Relaxed crystal structures

K2Cu3S3 (P-62m), relaxed in r2SCAN+rVV10:
{"group": "P-62m", "cell": {"a": 6.601, "c": 4.952}, "sites": [["K", "2d", "1/3", "2/3", 0.5], ["Cu", "3f", 0.3252, 0, 0], ["S", "3f", 0.661, 0, 0]]}

CsCu2S2 (P4/mbm), relaxed in r2SCAN+rVV10:
{"group": "P4/mbm", "cell": {"a": 7.381, "c": 4.9}, "sites": [["Cs", "2a", 0, 0, 0], ["Cu", "4h", 0.119, 0.619, 0.5], ["S", "4h", 0.3262, 0.8262, 0.5]]}

CsCu3S3 (P-62m), relaxed in r2SCAN+rVV10:
{"group": "P-62m", "cell": {"a": 6.469, "c": 6.015}, "sites": [["Cs", "1b", 0, 0, 0.5], ["Cu", "3f", 0.3379, 0, 0], ["S", "3f", 0.6702, 0, 0]]}

CsCu3S3 (P-62m), relaxed in PBE:
{"group": "P-62m", "cell": {"a": 6.548, "c": 6.221}, "sites": [["Cs", "1b", 0, 0, 0.5], ["Cu", "3f", 0.3383, 0, 0], ["S", "3f", 0.6707, 0, 0]]}

Na3Cu4S4 (C2/m), relaxed in r2SCAN+rVV10:
{"group": "C2/m", "cell": {"a": 15.449, "b": 3.677, "c": 7.28, "beta": 113.57}, "sites": [["Na", "2c", 0, 0, 0.5], ["Na", "4i", 0.7593, 0, 0.2521], ["Cu", "4i", 0.5414, 0, 0.2038], ["Cu", "4i", 0.0867, 0, 0.9795], ["S", "4i", 0.1322, 0, 0.3179], ["S", "4i", 0.3874, 0, 0.1776]]}

NaCu2S2 (P42/m), relaxed in r2SCAN+rVV10:
{"group": "P4_2/m", "cell": {"a": 7.456, "c": 3.552}, "sites": [["Na", "2d", 0, 0.5, 0.5], ["Cu", "4j", 0.9108, 0.1662, 0], ["S", "4j", 0.1978, 0.2693, 0]]}

NaCu2S2 (C2/m), relaxed in r2SCAN+rVV10:
{"group": "C2/m", "cell": {"a": 15.362, "b": 3.78, "c": 9.166, "beta": 139.94}, "sites": [["Na", "4i", 0.8215, 0, 0.2755], ["Cu", "4i", 0.6391, 0, 0.3516], ["Cu", "4i", 0.0483, 0, 0.8848], ["S", "4i", 0.1689, 0, 0.2514], ["S", "4i", 0.4423, 0, 0.235]]}

KCu2S2 (C2/m), relaxed in PBE:
{"group": "C2/m", "cell": {"a": 17.171, "b": 3.888, "c": 9.759, "beta": 142.11}, "sites": [["K", "4i", 0.8283, 0, 0.2922], ["Cu", "4i", 0.6423, 0, 0.3523], ["Cu", "4i", 0.0373, 0, 0.8804], ["S", "4i", 0.1605, 0, 0.2501], ["S", "4i", 0.4612, 0, 0.2408]]}

K3Cu4S4 (C2/m), relaxed in r2SCAN+rVV10:
{"group": "C2/m", "cell": {"a": 16.813, "b": 3.736, "c": 7.947, "beta": 114.61}, "sites": [["K", "2c", 0, 0, 0.5], ["K", "4i", 0.7641, 0, 0.2569], ["Cu", "4i", 0.5394, 0, 0.1886], ["Cu", "4i", 0.0809, 0, 0.9833], ["S", "4i", 0.1222, 0, 0.2958], ["S", "4i", 0.3953, 0, 0.1544]]}
